Relaxed crystal structures

V3Cr2Ga (P-3m1), relaxed in PBEsol:
{"group": "P-3m1", "cell": {"a": 4.118, "c": 5.084}, "sites": [["Ga", "1a", 0, 0, 0], ["V", "1b", 0, 0, 0.5], ["V", "2d", "1/3", "2/3", 0.1933], ["Cr", "2d", "1/3", "2/3", 0.6744]]}
